Relaxed surfaces of MgZrO3 (R3c)

Miller indices refer to the conventional cell with roughly a = 5.3 Å, c = 14.3 Å. A slab's termination, or an adsorbate's site, needn't be the most stable one. Unless it was free, the lattice is the bulk crystal's, which may come from another functional.

A (11-20) slab (8 Mg, 24 O and 8 Zr atoms), relaxed in r2SCAN:
40
Lattice="5.6384 0 0 0.6954 7.6927 0 0 0 26.5729" pbc="T T F"
O 5.075 7.094 8.396
O 2.551 2.017 8.519
O 5.347 3.976 8.458
Zr 3.498 3.727 9.132
Mg 0.583 5.712 9.12
Zr 2.81 0.005 9.209
O 2.649 5.646 9.186
Mg 0.655 2.349 9.36
O 0.796 0.466 10.109
O 4.586 2.824 10.557
O 1.814 3.262 10.822
O 3.482 0.249 11.116
O 5.625 5.673 11.127
Zr 5.564 0.027 11.819
Mg 3.253 2.184 11.916
Zr 5.882 3.812 11.99
Mg 3.77 6.125 12.133
O 5.424 1.821 12.793
O 3.851 4.206 12.766
O 2.107 6.882 12.947
O 4.926 6.882 13.626
O 2.604 1.821 13.78
O 1.032 4.206 13.807
Mg 0.951 6.125 14.44
Zr 3.062 3.812 14.582
Mg 0.434 2.184 14.657
Zr 2.744 0.027 14.754
O 2.806 5.673 15.446
O 0.663 0.249 15.457
O 4.633 3.262 15.751
O 1.767 2.824 16.016
O 3.616 0.466 16.464
Mg 3.474 2.349 17.213
Zr 5.629 0.005 17.364
Zr 0.679 3.727 17.441
O 5.468 5.646 17.387
Mg 3.402 5.712 17.453
O 5.37 2.017 18.054
O 2.528 3.976 18.115
O 2.256 7.094 18.177

A (11-20) slab (8 Mg, 24 O and 8 Zr atoms), relaxed in r2SCAN:
40
Lattice="5.6384 0 0 0.6954 7.6927 0 0 0 25.0127" pbc="T T F"
O 4.985 6.87 7.574
O 2.601 1.875 7.837
O 1.165 4.141 7.887
Mg 0.649 2.236 8.535
Mg 0.783 5.981 8.515
Zr 2.936 0.016 8.579
Zr 2.963 3.784 8.626
O 0.756 0.313 9.229
O 2.942 5.754 9.257
O 4.73 3.02 9.568
O 1.949 3.037 10.241
O 3.648 0.343 10.423
O 5.778 5.719 10.427
Zr 0.75 7.676 11.128
Mg 3.495 2.183 11.236
Zr 5.933 3.844 11.178
Mg 3.795 6.076 11.182
O 5.492 1.85 11.949
O 3.969 4.182 11.994
O 2.265 6.899 12.222
O 5.084 6.899 12.79
O 1.149 4.182 13.019
O 2.673 1.85 13.064
Mg 0.676 2.183 13.777
Zr 3.114 3.844 13.834
Mg 0.976 6.076 13.831
Zr 3.57 7.676 13.885
O 0.829 0.343 14.59
O 2.959 5.719 14.586
O 4.768 3.037 14.772
O 1.911 3.02 15.444
O 3.575 0.313 15.783
O 5.761 5.754 15.756
Zr 0.117 0.016 16.433
Zr 5.782 3.784 16.386
Mg 3.468 2.236 16.478
Mg 3.602 5.981 16.498
O 3.984 4.141 17.125
O 5.42 1.875 17.176
O 2.166 6.87 17.438

A (01-15) slab (10 Mg, 30 O and 10 Zr atoms), relaxed in r2SCAN with the first 18 atoms held:
50
Lattice="5.2792 0 0 2.6396 8.9757 0 0 0 26.8312" pbc="T T F"
Mg 2.64 8.462 11.531
O 6.872 6.699 11.618
Zr 2.64 4.958 11.668
O 0.78 1.466 12.083
O 4.467 5.552 12.332
Mg 2.64 2.034 12.739
O 3.687 0.271 12.826
Zr 5.279 7.505 12.876
O 1.86 4.013 13.291
O 3.452 8.1 13.54
Mg 5.279 4.581 13.947
O 4.232 2.818 14.034
Zr 5.279 1.076 14.085
O 6.059 6.56 14.499
O 1.827 1.671 14.749
O 3.687 5.365 15.243
Mg 2.64 7.128 15.155
Zr 2.64 3.623 15.293
O 2.465 4.787 7.295
O 3.708 8.211 7.838
Mg 5.459 0.965 8.076
Zr 2.667 6.395 8.2
O 4.492 2.575 8.513
Mg 2.734 3.429 8.743
O 6.085 6.939 8.736
O 1.736 1.638 9.08
Zr 5.248 8.765 9.297
O 3.5 5.423 9.735
O 4.503 0.345 9.862
O 6.38 4.192 10.336
Mg 5.328 5.892 10.329
Zr 5.253 2.496 10.397
O 4.469 7.907 10.873
O 3.503 3.029 11.208
O 4.576 0.161 15.734
O 6.08 4.143 15.924
Mg 2.745 0.573 16.233
Zr 5.292 6.162 16.559
O 4.267 7.942 16.579
O 3.26 2.621 17.016
O 7.115 6.755 17.079
Mg 5.137 3.238 17.41
Zr 2.639 8.427 17.979
O 4.772 5.029 18.097
O 0.738 1.634 18.171
O 3.481 0.33 18.487
Zr 2.545 2.038 18.856
Mg 3.349 5.47 19.313
O 3.185 7.38 19.449
O 2.816 3.675 19.796

A (11-20) slab (12 Mg, 36 O and 12 Zr atoms), relaxed in r2SCAN with the first 22 atoms held:
60
Lattice="5.6384 0 0 0.6954 7.6927 0 0 0 31.8521" pbc="T T F"
O 2.223 6.885 13.014
O 5.042 6.885 13.559
O 2.636 1.854 13.826
O 1.145 4.175 13.794
Mg 0.611 2.204 14.606
Zr 3.142 3.83 14.606
Mg 0.958 6.05 14.606
Zr 3.489 7.677 14.606
O 0.797 0.329 15.419
O 2.983 5.701 15.386
O 4.694 3.039 15.653
O 1.875 3.039 16.199
O 3.616 0.329 16.433
O 5.803 5.701 16.466
Mg 3.43 2.204 17.246
Zr 5.961 3.83 17.246
Mg 3.778 6.05 17.246
Zr 6.309 7.677 17.246
O 5.455 1.854 18.026
O 3.964 4.175 18.058
O 2.223 6.885 18.293
O 5.042 6.885 18.839
O 5.153 7.094 8.4
O 2.627 2.011 8.523
O 5.434 3.969 8.458
Zr 3.584 3.722 9.126
Mg 0.669 5.715 9.12
Zr 2.893 0.01 9.224
O 2.74 5.639 9.212
Mg 0.736 2.331 9.37
O 0.877 0.446 10.133
O 4.668 2.829 10.556
O 1.903 3.252 10.828
O 3.567 0.252 11.128
O 5.715 5.663 11.116
Zr 0.012 0.002 11.861
Mg 3.351 2.201 11.939
Zr 5.969 3.808 11.98
Mg 3.856 6.092 12.091
O 5.504 1.817 12.774
O 3.943 4.2 12.776
O 2.684 1.817 19.078
O 1.124 4.2 19.076
Mg 1.037 6.092 19.761
Mg 0.532 2.201 19.913
Zr 3.15 3.808 19.872
Zr 2.831 0.002 19.991
O 0.748 0.252 20.724
O 2.896 5.663 20.736
O 4.722 3.252 21.024
O 1.849 2.829 21.296
O 3.696 0.446 21.719
Mg 3.555 2.331 22.482
Zr 0.074 0.01 22.628
O 5.559 5.639 22.64
Zr 0.765 3.722 22.726
Mg 3.488 5.715 22.732
O 5.446 2.011 23.33
O 2.614 3.969 23.395
O 2.334 7.094 23.452

A (11-20) slab (12 Mg, 36 O and 12 Zr atoms), relaxed in r2SCAN with the first 22 atoms held:
60
Lattice="5.6384 0 0 0.6954 7.6927 0 0 0 30.2919" pbc="T T F"
O 2.223 6.885 12.233
O 5.042 6.885 12.779
O 2.636 1.854 13.046
O 1.145 4.175 13.014
Mg 0.611 2.204 13.826
Zr 3.142 3.83 13.826
Mg 0.958 6.05 13.826
Zr 3.489 7.677 13.826
O 0.797 0.329 14.639
O 2.983 5.701 14.606
O 4.694 3.039 14.873
O 1.875 3.039 15.419
O 3.616 0.329 15.653
O 5.803 5.701 15.686
Mg 3.43 2.204 16.466
Zr 5.961 3.83 16.466
Mg 3.778 6.05 16.466
Zr 6.309 7.677 16.466
O 5.455 1.854 17.246
O 3.964 4.175 17.278
O 2.223 6.885 17.513
O 5.042 6.885 18.058
O 4.961 6.865 7.58
O 2.573 1.866 7.831
O 1.144 4.136 7.882
Mg 0.625 2.231 8.542
Mg 0.76 5.973 8.522
Zr 2.907 0.009 8.578
Zr 2.943 3.776 8.614
O 0.727 0.307 9.243
O 2.916 5.745 9.254
O 4.703 3.01 9.569
O 1.924 3.031 10.228
O 3.613 0.338 10.425
O 5.755 5.71 10.428
Zr 0.703 7.676 11.138
Mg 3.47 2.188 11.223
Zr 5.925 3.838 11.188
Mg 3.768 6.061 11.173
O 5.458 1.849 11.969
O 3.953 4.178 11.982
O 2.638 1.849 18.323
O 1.134 4.178 18.31
Mg 0.651 2.188 19.069
Zr 3.106 3.838 19.104
Mg 0.948 6.061 19.119
Zr 3.522 7.676 19.154
O 0.794 0.338 19.867
O 2.936 5.71 19.864
O 4.744 3.031 20.063
O 1.884 3.01 20.723
O 3.546 0.307 21.049
O 5.735 5.745 21.038
Zr 0.088 0.009 21.714
Zr 5.762 3.776 21.678
Mg 3.444 2.231 21.75
Mg 3.579 5.973 21.77
O 3.963 4.136 22.41
O 5.392 1.866 22.461
O 2.142 6.865 22.712
